Relaxed point defects in BaTi5O11 (P21/c)

Each is one defect in a periodic cell, named by the atoms that it adds and removes. Nearby atoms may have rearranged, and its site needn't be the most stable one. Unless it was free, the lattice is the bulk crystal's, which may come from another functional.

O in place of one Ba atom (Ba7O89Ti40, charge -4), loosely relaxed in r2SCAN:
136
Lattice="-6.4271 0 7.5809 -8.662 0 -7.5859 0 -14.092 0" pbc="T T T"
O -8.621 -3.581 -7.51
Ti -9.504 -2.213 -6.36
O -8.105 -1.086 -6.337
Ti -8.094 -9.508 -6.168
O -7.881 -5.741 -5.842
Ti -6.685 -0.014 -5.788
Ti -6.471 -7.174 -5.539
O -10.713 -1.498 -4.991
O -9.274 -10.343 -4.775
O -9.061 -3.399 -4.713
O -7.533 -12.974 -4.624
O -7.538 -8.373 -4.477
O -5.933 -1.118 -4.407
Ti -7.57 -4.542 -4.329
Ti -6.306 -11.707 -4.202
O -6.043 -5.815 -3.982
O -4.318 -3.511 -3.763
O -11.817 -3.515 -3.733
O -10.151 -8.212 -3.58
Ti -9.983 -2.243 -3.369
O -10.213 -12.899 -3.151
Ti -8.631 -9.5 -3.234
O -8.664 -5.653 -3.104
O -8.676 -1.077 -2.957
O -7.098 -10.57 -2.843
O -6.922 -3.663 -2.79
O -5.617 -12.606 -2.674
Ti -12.699 -4.762 -2.586
Ti -5.158 -4.77 -2.614
Ti -3.818 -11.728 -2.475
O -11.388 -6.032 -2.467
O -3.835 -6.042 -2.508
Ti -11.261 -11.656 -2.395
Ti -9.773 -6.933 -2.054
O -3.546 -1.371 -2.053
O -11.068 -1.268 -2.065
O -9.773 -10.422 -1.957
Ba -5.549 -8.262 -1.999
Ba -13.122 -8.237 -2.041
O -2.28 -10.484 -1.936
Ti -9.518 -13.897 -1.773
O -9.607 -3.4 -1.83
O -8.303 -8.29 -1.71
Ba -6.235 -1.113 -1.731
Ti -2.078 -13.845 -1.439
Ti -8.161 -4.586 -1.434
O -7.976 -13.046 -1.292
O -13.908 -5.589 -1.197
O -6.383 -5.611 -1.208
O -3.817 -13.147 -1.103
Ti -6.505 -11.799 -1.024
O -12.443 -10.7 -0.983
O -4.796 -10.863 -0.946
O -4.74 -3.682 -0.941
O -12.276 -3.622 -0.939
O -10.672 -8.108 -0.804
O -3.14 -8.089 -0.822
O -10.707 -12.703 -0.659
O -9.14 -5.873 -0.607
O -1.581 -5.895 -0.611
Ti -3.249 -2.509 -0.536
Ti -10.793 -2.381 -0.502
Ti -9.385 -9.303 -0.377
Ti -1.901 -9.332 -0.381
O -1.674 -1.321 -0.234
O -9.21 -1.221 -0.18
O -7.551 -10.511 -0.045
O -7.483 -3.574 0.065
O -13.337 -12.875 0.173
O -5.868 -12.935 0.289
O -2.023 -12.772 0.268
Ti -5.67 -4.807 0.396
Ti -13.193 -4.734 0.399
Ti -3.641 -12.07 0.482
Ti -11.795 -11.659 0.504
O -13.52 -8.174 0.604
O -5.913 -8.222 0.644
O -11.843 -1.359 0.68
O -4.321 -1.413 0.689
O -11.948 -5.951 0.816
O -4.402 -5.997 0.827
O -10.319 -10.443 0.936
O -2.87 -10.327 0.957
O -10.135 -3.361 0.991
O -2.605 -3.412 0.997
O -8.721 -8.479 1.224
O -1.184 -8.461 1.198
Ti -8.372 -2.31 1.206
O -7.051 -1.05 1.36
Ti -6.88 -9.547 1.485
O -6.768 -5.776 1.743
Ba -8.78 -12.949 1.797
O -13.037 -10.639 1.775
Ti -5.458 -0.134 1.813
O -5.524 -10.663 1.948
Ba -9.53 -5.857 2.045
O -5.283 -3.664 1.963
O -12.836 -3.609 1.967
O -3.992 -12.88 2.141
O -11.572 -12.767 2.08
Ti -5.317 -7.198 2.083
Ba -1.96 -5.88 2.057
Ti -3.791 -2.472 2.356
Ti -11.344 -2.387 2.374
O -11.255 -8.038 2.475
Ti -9.934 -9.303 2.579
Ti -2.385 -9.348 2.58
O -3.697 -8.031 2.552
O -9.581 -1.441 2.6
O -8.18 -10.421 2.81
O -7.949 -3.416 2.855
O -6.343 -13.05 3.02
O -6.446 -8.401 3.138
O -4.802 -1.212 3.205
Ti -6.469 -4.583 3.264
Ti -5.074 -11.797 3.363
O -4.917 -5.818 3.618
O -10.867 -10.603 3.672
O -3.26 -10.558 3.756
O -9.078 -8.288 3.996
Ti -8.82 -2.203 4.244
Ti -7.545 -9.57 4.37
O -9.013 -12.875 4.454
O -7.539 -5.685 4.458
O -5.998 -10.657 4.74
O -7.585 -1.065 4.689
O -5.816 -3.673 4.792
O -4.313 -12.602 5.002
Ti -8.643 -6.922 5.536
O -8.493 -3.456 5.745
O -7.222 -8.324 5.829
Ba -5.159 -1.14 5.846
O -6.757 -13.069 6.045
Ti -7.007 -4.577 6.181
Ti -5.582 -11.791 6.4
O -6.464 -10.433 7.46

O in place of one Ba atom (Ba7O89Ti40, charge +1, atomic moments summing to 0.9 μB), loosely relaxed in r2SCAN:
136
Lattice="-6.4271 0 7.5809 -8.662 0 -7.5859 0 -14.092 0" pbc="T T T"
O -8.624 -3.538 -7.545
Ti -9.535 -2.182 -6.412
O -8.158 -1.011 -6.349
Ti -8.14 -9.49 -6.184
O -7.885 -5.755 -5.872
O -6.627 -10.701 -5.753
Ti -6.427 -7.165 -5.581
O -10.722 -1.475 -5.014
O -9.289 -10.336 -4.792
O -9.057 -3.381 -4.751
O -9.193 -12.861 -4.531
O -7.524 -8.402 -4.468
O -5.982 -1.11 -4.485
O -7.903 -13.061 -4.337
Ti -7.594 -4.57 -4.339
Ti -6.013 -11.562 -4.08
O -6.033 -5.806 -4.015
O -4.438 -10.588 -3.83
O -11.82 -3.492 -3.755
O -4.312 -3.448 -3.753
O -10.168 -8.235 -3.598
O -9.928 -12.896 -3.35
Ti -9.999 -2.265 -3.449
Ti -8.633 -9.419 -3.3
O -8.665 -5.662 -3.126
O -8.713 -1.094 -2.937
O -7.133 -10.664 -2.847
O -6.933 -3.668 -2.82
O -5.526 -12.643 -2.63
Ti -12.721 -4.768 -2.63
Ti -5.171 -4.775 -2.629
O -11.397 -6.024 -2.483
O -3.836 -6.021 -2.528
Ti -3.667 -11.655 -2.276
Ti -11.322 -11.567 -2.307
O -11.076 -1.279 -2.08
O -3.553 -1.285 -2.084
O -9.803 -10.454 -1.989
O -2.256 -10.447 -1.967
Ba -13.134 -8.188 -2.048
Ba -5.565 -8.2 -2.029
Ti -9.801 -6.921 -2.037
O -9.631 -3.42 -1.846
Ba -6.262 -1.18 -1.78
Ti -2.069 -14.002 -1.744
O -8.331 -8.324 -1.713
Ti -9.546 -14.087 -1.607
Ti -8.113 -4.621 -1.457
O -7.997 -13.11 -1.24
O -13.935 -5.576 -1.23
O -6.385 -5.601 -1.234
Ti -6.669 -11.827 -1.14
O -4.931 -10.769 -0.97
O -12.429 -10.698 -1.027
O -4.751 -3.653 -0.969
O -12.307 -3.623 -0.971
O -10.769 -12.744 -0.842
O -10.689 -8.126 -0.814
O -3.145 -8.083 -0.831
O -3.212 -12.727 -0.709
O -9.139 -5.88 -0.626
O -1.591 -5.86 -0.634
Ti -10.781 -2.554 -0.619
Ti -3.265 -2.484 -0.55
Ti -9.431 -9.351 -0.421
Ti -1.893 -9.294 -0.411
O -1.709 -1.252 -0.266
O -9.268 -1.209 -0.19
O -7.6 -10.555 -0.054
O -7.503 -3.57 0.04
O -13.357 -12.861 0.15
O -5.803 -12.898 0.193
Ti -13.237 -4.756 0.382
Ti -5.661 -4.77 0.385
Ti -4.191 -11.695 0.584
Ti -11.899 -11.608 0.593
O -13.503 -8.216 0.609
O -5.952 -8.242 0.609
O -4.346 -1.397 0.648
O -11.904 -1.342 0.616
O -11.965 -5.975 0.775
O -4.405 -6.002 0.783
O -10.358 -10.506 0.933
O -2.848 -10.372 0.922
O -10.17 -3.351 0.968
O -2.607 -3.379 0.962
O -8.722 -8.516 1.197
O -1.168 -8.472 1.179
Ti -8.344 -2.322 1.224
O -7.068 -1.029 1.283
Ti -6.918 -9.556 1.435
Ti -12.985 -0.198 1.559
O -6.761 -5.777 1.704
Ti -5.441 -0.141 1.736
Ba -8.788 -12.948 1.793
O -5.465 -10.713 1.832
O -5.288 -3.659 1.936
O -12.83 -3.625 1.931
Ti -5.294 -7.188 1.999
Ba -9.534 -5.86 2.016
Ba -1.97 -5.876 2.033
O -11.69 -12.794 2.107
O -4.01 -12.834 2.076
Ti -3.811 -2.48 2.327
Ti -11.369 -2.436 2.35
O -11.248 -8.065 2.451
O -3.706 -8.059 2.497
Ti -2.399 -9.364 2.58
Ti -9.877 -9.265 2.563
O -9.607 -1.451 2.557
O -8.168 -10.434 2.801
O -7.967 -3.411 2.82
O -6.362 -13.058 2.981
O -6.427 -8.441 3.102
O -4.811 -1.19 3.145
Ti -6.474 -4.624 3.253
Ti -5.096 -11.85 3.388
O -4.924 -5.826 3.581
O -3.262 -10.604 3.736
O -9.061 -8.279 3.962
Ti -8.903 -2.275 4.173
Ti -7.483 -9.496 4.301
O -9.179 -12.94 4.412
O -7.552 -5.673 4.433
O -7.628 -1.07 4.57
O -6.015 -10.696 4.726
O -5.823 -3.669 4.752
O -4.337 -12.635 4.987
Ti -8.653 -6.883 5.541
O -8.519 -3.417 5.709
O -7.223 -8.308 5.819
Ba -5.171 -1.164 5.767
O -6.886 -13.086 6.166
Ti -7.013 -4.539 6.154
Ti -5.643 -11.815 6.373
O -6.45 -10.468 7.458

O in place of one Ba atom (Ba7O89Ti40, charge -1, atomic moments summing to 0.9 μB), loosely relaxed in r2SCAN:
136
Lattice="-6.4271 0 7.5809 -8.662 0 -7.5859 0 -14.092 0" pbc="T T T"
O -8.692 -3.637 -7.506
O -7.892 -1.298 -6.589
Ti -8.082 -9.542 -6.138
O -8.693 -0.498 -5.862
O -7.899 -5.763 -5.847
Ti -6.459 -7.174 -5.568
O -10.84 -1.54 -4.983
O -9.278 -10.379 -4.76
O -9.071 -3.357 -4.756
O -7.362 -12.935 -4.473
O -7.54 -8.409 -4.454
O -5.984 -1.142 -4.437
Ti -7.603 -4.575 -4.334
Ti -6.163 -11.64 -4.12
O -6.049 -5.793 -4.006
O -4.373 -10.576 -3.822
O -4.306 -3.46 -3.751
O -11.867 -3.521 -3.742
O -10.169 -8.248 -3.583
Ti -10.032 -2.277 -3.397
Ti -8.647 -9.474 -3.256
O -10.264 -12.91 -3.184
O -8.685 -5.651 -3.134
O -8.743 -1.071 -3.01
O -7.1 -10.617 -2.797
O -6.95 -3.657 -2.815
O -5.466 -12.598 -2.559
Ti -12.731 -4.778 -2.599
Ti -5.183 -4.76 -2.629
O -11.406 -6.036 -2.48
O -3.863 -6.029 -2.511
Ti -11.269 -11.647 -2.4
Ti -3.726 -11.628 -2.325
O -11.093 -1.259 -2.077
O -3.575 -1.275 -2.063
Ba -13.128 -8.224 -2.03
Ba -5.586 -8.213 -2.011
Ti -9.796 -6.923 -2.034
O -9.802 -10.436 -1.949
O -2.248 -10.444 -1.941
O -9.64 -3.408 -1.858
Ti -9.613 -13.937 -1.817
Ba -6.329 -1.146 -1.782
Ti -2.068 -13.957 -1.743
O -8.328 -8.301 -1.707
Ti -8.173 -4.566 -1.453
O -8.011 -13.064 -1.308
O -13.948 -5.594 -1.224
O -6.398 -5.594 -1.235
Ti -6.662 -11.806 -1.145
O -12.488 -10.705 -0.985
O -4.768 -3.651 -0.954
O -12.326 -3.613 -0.951
O -4.907 -10.74 -0.93
O -10.686 -8.101 -0.795
O -3.149 -8.1 -0.817
O -10.739 -12.697 -0.678
O -3.209 -12.733 -0.689
O -9.149 -5.868 -0.628
O -1.623 -5.885 -0.632
Ti -3.325 -2.452 -0.593
Ti -10.823 -2.414 -0.517
Ti -9.403 -9.307 -0.391
Ti -1.873 -9.297 -0.384
O -1.7 -1.281 -0.228
O -9.22 -1.241 -0.225
O -7.592 -10.54 -0.033
O -7.504 -3.566 0.042
O -13.353 -12.858 0.222
O -5.818 -12.89 0.208
Ti -5.705 -4.805 0.382
Ti -13.253 -4.749 0.375
Ti -11.797 -11.599 0.481
Ti -4.166 -11.703 0.579
O -13.523 -8.213 0.62
O -5.942 -8.231 0.631
O -4.362 -1.403 0.658
O -11.785 -1.337 0.679
O -11.988 -5.969 0.794
O -4.417 -5.994 0.804
O -2.837 -10.385 0.947
O -10.334 -10.439 0.952
O -10.158 -3.373 0.971
O -2.624 -3.397 0.961
O -8.706 -8.494 1.223
O -1.168 -8.493 1.215
Ti -8.392 -2.274 1.163
Ti -1.047 -2.303 1.192
O -7.07 -1.009 1.295
Ti -6.915 -9.538 1.458
O -6.785 -5.791 1.715
Ti -5.461 -0.115 1.742
Ba -8.78 -12.921 1.756
O -12.989 -10.649 1.831
Ti -12.942 -13.977 1.854
O -5.471 -10.71 1.854
O -5.327 -3.672 1.936
O -12.856 -3.613 1.929
Ti -5.296 -7.188 2.043
Ba -9.543 -5.858 2.013
Ba -1.967 -5.912 2.028
O -11.504 -12.776 2.077
O -4.02 -12.834 2.097
Ti -11.387 -2.419 2.323
Ti -3.873 -2.492 2.353
O -3.695 -8.054 2.508
O -11.255 -8.044 2.482
Ti -2.386 -9.369 2.597
Ti -9.916 -9.286 2.595
O -9.608 -1.443 2.568
O -8.156 -10.42 2.816
O -7.976 -3.411 2.835
O -6.369 -13.052 3.003
O -6.415 -8.436 3.128
O -4.865 -1.202 3.152
Ti -6.496 -4.622 3.252
Ti -5.104 -11.832 3.407
O -4.943 -5.834 3.595
O -3.296 -10.572 3.759
O -9.058 -8.268 3.986
Ti -8.897 -2.295 4.153
Ti -7.504 -9.511 4.338
O -9.147 -12.923 4.426
O -7.58 -5.682 4.436
O -7.641 -1.082 4.6
O -6.028 -10.698 4.755
O -5.85 -3.682 4.765
O -4.367 -12.628 5.021
Ti -8.678 -6.916 5.534
O -8.544 -3.421 5.722
Ba -5.158 -1.144 5.72
O -7.216 -8.306 5.842
O -6.878 -13.105 6.217
Ti -7.048 -4.573 6.154
Ti -5.618 -11.808 6.433
O -6.464 -10.474 7.489

O in place of one Ba atom (Ba7O89Ti40, charge -3, atomic moments summing to 0.9 μB), loosely relaxed in r2SCAN:
136
Lattice="-6.4271 0 7.5809 -8.662 0 -7.5859 0 -14.092 0" pbc="T T T"
O -8.619 -3.573 -7.507
Ti -9.504 -2.206 -6.364
O -8.101 -1.085 -6.333
Ti -8.096 -9.543 -6.169
O -7.87 -5.757 -5.837
Ti -6.664 -0.044 -5.786
Ti -6.451 -7.188 -5.545
O -10.711 -1.503 -4.984
O -9.279 -10.36 -4.771
O -9.052 -3.403 -4.717
O -7.495 -13.001 -4.596
O -7.525 -8.397 -4.466
O -5.924 -1.137 -4.402
Ti -7.561 -4.564 -4.316
Ti -6.254 -11.75 -4.2
O -6.029 -5.821 -3.976
O -4.296 -3.511 -3.752
O -11.814 -3.51 -3.724
O -10.139 -8.219 -3.573
Ti -9.975 -2.272 -3.376
Ti -8.624 -9.489 -3.253
O -10.225 -12.907 -3.152
O -8.655 -5.659 -3.101
O -8.686 -1.083 -2.959
O -7.104 -10.615 -2.827
O -6.916 -3.664 -2.789
O -5.574 -12.614 -2.636
Ti -12.695 -4.771 -2.579
Ti -5.147 -4.774 -2.602
O -11.38 -6.032 -2.466
O -3.826 -6.039 -2.496
Ti -3.776 -11.677 -2.398
Ti -11.251 -11.638 -2.381
O -11.06 -1.266 -2.058
O -3.531 -1.346 -2.069
O -9.773 -10.428 -1.951
O -2.287 -10.421 -1.986
Ba -13.106 -8.236 -2.033
Ba -5.547 -8.236 -2.013
Ti -9.766 -6.932 -2.038
Ti -9.574 -13.932 -1.789
O -9.605 -3.409 -1.827
O -8.302 -8.3 -1.71
Ba -6.244 -1.124 -1.729
Ti -2.08 -13.896 -1.548
Ti -8.147 -4.58 -1.43
O -7.992 -13.056 -1.287
O -13.906 -5.59 -1.193
O -6.372 -5.608 -1.203
Ti -6.632 -11.797 -1.12
O -3.867 -13.193 -0.986
O -12.45 -10.711 -0.978
O -4.846 -10.797 -0.947
O -4.734 -3.662 -0.939
O -12.27 -3.63 -0.933
O -10.664 -8.106 -0.795
O -3.129 -8.092 -0.82
O -10.707 -12.709 -0.66
O -9.126 -5.873 -0.605
O -1.575 -5.886 -0.608
Ti -3.251 -2.483 -0.528
Ti -10.785 -2.403 -0.492
Ti -1.909 -9.352 -0.377
Ti -9.381 -9.307 -0.373
O -1.694 -1.272 -0.21
O -9.21 -1.235 -0.178
O -2.284 -12.459 -0.121
O -7.566 -10.493 -0.056
O -7.471 -3.569 0.066
O -13.322 -12.883 0.184
O -5.891 -12.834 0.295
Ti -5.663 -4.795 0.397
Ti -13.192 -4.748 0.406
Ti -4.032 -11.869 0.504
Ti -11.794 -11.659 0.51
O -13.514 -8.204 0.618
O -5.909 -8.228 0.644
O -11.838 -1.37 0.685
O -4.335 -1.415 0.696
O -11.944 -5.97 0.817
O -4.39 -5.992 0.823
O -10.317 -10.446 0.949
O -2.923 -10.286 0.98
O -10.129 -3.37 0.997
O -2.604 -3.4 0.993
O -8.704 -8.487 1.23
O -1.173 -8.487 1.194
Ti -8.365 -2.298 1.206
O -7.048 -1.026 1.336
Ti -6.864 -9.558 1.478
O -6.753 -5.776 1.741
Ba -8.77 -12.941 1.797
O -13.025 -10.662 1.8
Ti -5.449 -0.14 1.817
O -5.452 -10.707 1.864
O -5.274 -3.664 1.968
O -12.824 -3.622 1.97
O -4.004 -12.859 2.106
O -11.547 -12.782 2.08
Ti -5.285 -7.184 2.068
Ba -9.522 -5.868 2.054
Ba -1.948 -5.879 2.052
Ti -3.783 -2.48 2.362
Ti -11.341 -2.413 2.381
O -11.245 -8.064 2.483
Ti -2.382 -9.351 2.592
Ti -9.906 -9.311 2.586
O -3.678 -8.015 2.561
O -9.572 -1.446 2.595
O -8.146 -10.426 2.805
O -7.938 -3.416 2.854
O -6.344 -13.048 3.032
O -6.407 -8.425 3.125
O -4.802 -1.203 3.201
Ti -6.459 -4.59 3.271
Ti -5.082 -11.807 3.395
O -4.91 -5.82 3.62
O -10.819 -10.629 3.714
O -3.266 -10.559 3.769
O -9.047 -8.264 3.977
Ti -8.826 -2.233 4.226
Ti -7.515 -9.525 4.351
O -9.04 -12.888 4.484
O -7.535 -5.676 4.465
O -6.004 -10.684 4.741
O -7.591 -1.066 4.659
O -5.808 -3.672 4.794
O -4.314 -12.617 4.998
Ti -8.631 -6.921 5.548
O -7.206 -8.317 5.836
O -8.488 -3.437 5.755
Ba -5.166 -1.172 5.858
O -6.748 -13.141 6.114
Ti -7.004 -4.566 6.181
Ti -5.576 -11.831 6.409
O -6.471 -10.476 7.467

O in place of one Ti atom (Ba8O89Ti39, charge +2), loosely relaxed in r2SCAN:
136
Lattice="-6.4271 0 7.5809 -8.662 0 -7.5859 0 -14.092 0" pbc="T T T"
Ti -9.457 -2.244 -6.38
O -8.123 -1.017 -6.328
Ti -8.108 -9.524 -6.122
O -7.792 -5.739 -5.892
Ba -9.881 -12.91 -5.834
O -6.612 -10.665 -5.742
Ti -6.497 -7.231 -5.447
O -10.662 -1.447 -5.029
O -9.263 -10.385 -4.753
O -8.989 -3.35 -4.771
O -7.47 -13.039 -4.608
O -7.591 -8.336 -4.412
O -5.899 -1.195 -4.419
Ti -7.509 -4.531 -4.32
Ti -6.282 -11.736 -4.181
O -5.966 -5.793 -4.041
O -4.422 -10.607 -3.845
O -10.334 -8.316 -3.662
O -11.755 -3.431 -3.718
Ti -9.946 -2.292 -3.393
O -12.138 -6.124 -3.334
O -10.237 -12.856 -3.178
Ti -8.853 -9.253 -3.196
O -8.585 -5.53 -3.183
O -8.705 -1.043 -3.007
O -7.187 -10.74 -2.816
O -6.86 -3.655 -2.801
O -5.505 -12.671 -2.609
Ti -5.099 -4.769 -2.62
O -3.798 -6.05 -2.511
Ti -12.755 -4.514 -2.529
Ti -3.764 -11.668 -2.396
Ti -11.308 -11.623 -2.344
Ba -13.152 -8.275 -2.082
Ba -5.591 -8.257 -2.061
O -11.042 -1.261 -2.076
O -3.522 -1.305 -2.076
O -2.273 -10.493 -1.962
O -9.971 -10.302 -1.889
O -9.588 -3.425 -1.852
Ti -2.069 -13.961 -1.773
Ti -9.614 -13.939 -1.82
Ba -6.275 -1.194 -1.748
O -8.288 -8.462 -1.591
Ti -8.146 -4.706 -1.584
O -8.019 -13.106 -1.287
Ti -6.682 -11.856 -1.289
O -10.488 -6.169 -1.193
O -13.857 -5.571 -1.223
O -6.382 -5.631 -1.24
O -4.962 -10.767 -0.993
O -12.519 -10.716 -0.98
O -4.704 -3.682 -0.951
O -12.264 -3.599 -0.952
O -3.136 -8.145 -0.822
O -3.218 -12.759 -0.706
O -10.75 -12.694 -0.685
O -1.566 -5.919 -0.627
O -9.255 -5.878 -0.512
Ti -3.193 -2.473 -0.515
Ti -10.718 -2.394 -0.517
Ti -1.869 -9.387 -0.374
Ti -9.062 -9.558 -0.34
O -11.27 -6.905 -0.297
O -9.18 -1.251 -0.221
O -1.678 -1.241 -0.214
O -7.621 -10.657 0.022
O -0.059 -10.524 -0.042
O -14.977 -3.58 0.025
O -7.453 -3.647 0.054
O -13.385 -12.856 0.193
O -5.806 -12.942 0.187
Ti -5.67 -4.762 0.329
Ti -13.397 -4.613 0.358
Ti -11.826 -11.653 0.531
Ti -4.303 -11.743 0.499
O -6 -8.287 0.564
O -13.482 -8.201 0.662
O -11.824 -6.003 0.726
O -4.406 -6.017 0.741
O -11.803 -1.357 0.67
O -4.286 -1.425 0.677
O -2.78 -10.531 0.907
O -10.377 -10.421 0.938
O -10.089 -3.383 0.958
O -2.537 -3.397 0.975
Ti -8.315 -2.347 1.121
O -8.739 -8.526 1.205
O -1.176 -8.521 1.183
O -7.006 -1.078 1.286
Ti -6.873 -9.558 1.576
Ba -8.782 -12.989 1.727
O -5.453 -10.74 1.827
O -6.699 -5.792 1.797
Ti -12.959 -0.104 1.791
Ti -5.447 -0.149 1.762
Ti -5.264 -7.244 1.877
O -12.715 -3.663 1.868
Ba -1.867 -5.953 2.044
O -5.217 -3.696 1.969
O -11.547 -12.801 2.054
O -3.982 -12.849 2.067
Ba -9.471 -5.896 2.206
O -3.731 -8.154 2.34
Ti -11.279 -2.443 2.335
Ti -3.745 -2.437 2.34
O -11.272 -8.065 2.491
Ti -2.422 -9.416 2.553
Ti -9.964 -9.346 2.557
O -9.541 -1.481 2.564
O -8.184 -10.456 2.809
O -7.923 -3.433 2.836
O -6.342 -13.075 2.98
O -6.425 -8.497 3.088
Ti -6.484 -4.504 3.168
O -4.771 -1.198 3.171
Ti -5.076 -11.854 3.408
O -3.306 -10.649 3.724
O -4.822 -6.036 3.65
O -10.653 -3.507 3.823
O -9.044 -8.288 3.983
Ti -8.88 -2.243 4.198
O -9.164 -12.943 4.386
Ti -7.561 -9.572 4.36
O -7.457 -5.671 4.466
O -7.587 -1.063 4.59
O -6.025 -10.724 4.727
O -5.743 -3.652 4.734
O -4.371 -12.655 5.019
Ti -8.672 -7.016 5.557
O -8.459 -3.427 5.726
O -7.207 -8.371 5.847
Ba -5.154 -1.104 5.844
Ti -7.069 -4.668 6.068
O -6.919 -13.069 6.288
Ti -5.589 -11.803 6.404

O in place of one Ti atom (Ba8O89Ti39, charge +4, atomic moments summing to 1.7 μB), loosely relaxed in r2SCAN:
136
Lattice="-6.4271 0 7.5809 -8.662 0 -7.5859 0 -14.092 0" pbc="T T T"
Ti -9.464 -2.229 -6.378
O -8.122 -1.016 -6.327
Ti -8.118 -9.538 -6.118
O -7.755 -5.749 -5.923
Ba -9.889 -12.911 -5.834
O -6.622 -10.666 -5.74
Ti -6.51 -7.266 -5.403
O -10.656 -1.453 -5.019
O -8.967 -3.36 -4.781
O -9.268 -10.391 -4.75
O -7.483 -13.043 -4.593
O -7.579 -8.343 -4.382
Ti -7.504 -4.554 -4.361
O -5.905 -1.204 -4.412
Ti -6.3 -11.734 -4.177
O -5.941 -5.781 -4.055
O -4.435 -10.591 -3.837
O -10.331 -8.323 -3.654
O -11.718 -3.491 -3.737
Ti -9.92 -2.28 -3.396
O -12.185 -6.12 -3.339
O -10.24 -12.85 -3.184
Ti -8.868 -9.285 -3.174
O -8.526 -5.509 -3.156
O -8.683 -1.043 -3.006
O -7.204 -10.742 -2.803
O -6.866 -3.615 -2.802
O -5.513 -12.662 -2.608
Ti -5.066 -4.773 -2.613
O -3.766 -6.033 -2.517
Ti -12.774 -4.383 -2.49
Ti -3.784 -11.673 -2.397
Ti -11.323 -11.635 -2.339
Ba -13.203 -8.408 -2.075
Ba -5.594 -8.279 -2.081
O -11.032 -1.264 -2.095
O -3.525 -1.302 -2.071
O -2.286 -10.491 -1.955
O -9.977 -10.311 -1.879
Ti -2.079 -13.951 -1.77
Ti -9.608 -13.923 -1.831
O -9.571 -3.421 -1.837
Ba -6.246 -1.14 -1.735
O -8.264 -8.49 -1.581
Ti -8.043 -4.55 -1.642
O -8.022 -13.099 -1.287
Ti -6.688 -11.848 -1.281
O -13.835 -5.532 -1.26
O -10.086 -6.624 -1.185
O -6.373 -5.62 -1.242
O -4.969 -10.766 -0.983
O -12.527 -10.723 -0.969
O -4.7 -3.684 -0.949
O -12.277 -3.537 -0.944
O -3.134 -8.141 -0.802
O -3.227 -12.761 -0.704
O -10.758 -12.701 -0.689
O -1.544 -5.915 -0.637
O -11.55 -6.848 -0.458
O -9.396 -5.832 -0.479
Ti -3.187 -2.48 -0.511
Ti -10.711 -2.334 -0.495
Ti -9.064 -9.586 -0.331
Ti -1.876 -9.418 -0.347
O -9.172 -1.229 -0.217
O -1.678 -1.243 -0.216
O -7.632 -10.678 0.044
O -0.078 -10.513 -0.046
O -14.977 -3.567 0.01
O -7.458 -3.662 0.064
O -13.397 -12.856 0.202
O -5.81 -12.949 0.197
Ti -5.657 -4.771 0.327
Ti -13.435 -4.561 0.35
Ti -4.313 -11.755 0.499
Ti -11.833 -11.666 0.539
O -6.014 -8.328 0.529
O -11.712 -6.01 0.552
O -13.499 -8.197 0.686
O -4.276 -1.437 0.694
O -11.798 -1.332 0.677
O -4.403 -6.029 0.752
O -2.792 -10.535 0.917
O -10.38 -10.434 0.949
O -10.096 -3.373 0.949
O -2.527 -3.404 0.969
Ti -8.325 -2.331 1.126
O -8.757 -8.517 1.19
O -1.186 -8.524 1.189
O -6.998 -1.093 1.294
Ti -6.892 -9.591 1.585
Ba -8.792 -12.997 1.736
O -5.466 -10.746 1.835
Ti -5.305 -7.302 1.818
O -6.678 -5.788 1.819
O -12.702 -3.668 1.846
Ti -12.971 -0.099 1.812
Ti -5.448 -0.144 1.783
Ba -1.844 -5.973 1.976
O -5.204 -3.699 1.978
O -11.558 -12.795 2.068
O -3.988 -12.849 2.079
Ba -9.462 -5.895 2.32
Ti -11.276 -2.438 2.338
Ti -3.741 -2.427 2.331
O -3.752 -8.147 2.359
Ti -9.976 -9.358 2.547
O -11.268 -8.05 2.478
Ti -2.433 -9.414 2.57
O -9.545 -1.474 2.559
O -8.201 -10.452 2.803
O -7.962 -3.431 2.825
O -6.345 -13.084 2.997
O -6.431 -8.484 3.07
Ti -6.514 -4.449 3.145
O -4.757 -1.204 3.184
Ti -5.082 -11.856 3.412
O -4.704 -5.977 3.612
O -3.325 -10.64 3.741
O -10.658 -3.508 3.823
O -9.05 -8.278 3.989
Ti -8.888 -2.219 4.205
O -9.174 -12.938 4.39
Ti -7.595 -9.585 4.373
O -7.395 -5.661 4.448
O -7.59 -1.053 4.589
O -6.04 -10.715 4.729
O -5.748 -3.592 4.722
O -4.381 -12.649 5.029
Ti -8.666 -7.055 5.593
O -8.467 -3.43 5.71
O -7.207 -8.381 5.843
Ba -5.156 -1.048 5.858
Ti -7.077 -4.655 6.044
O -6.933 -13.06 6.299
Ti -5.598 -11.808 6.414
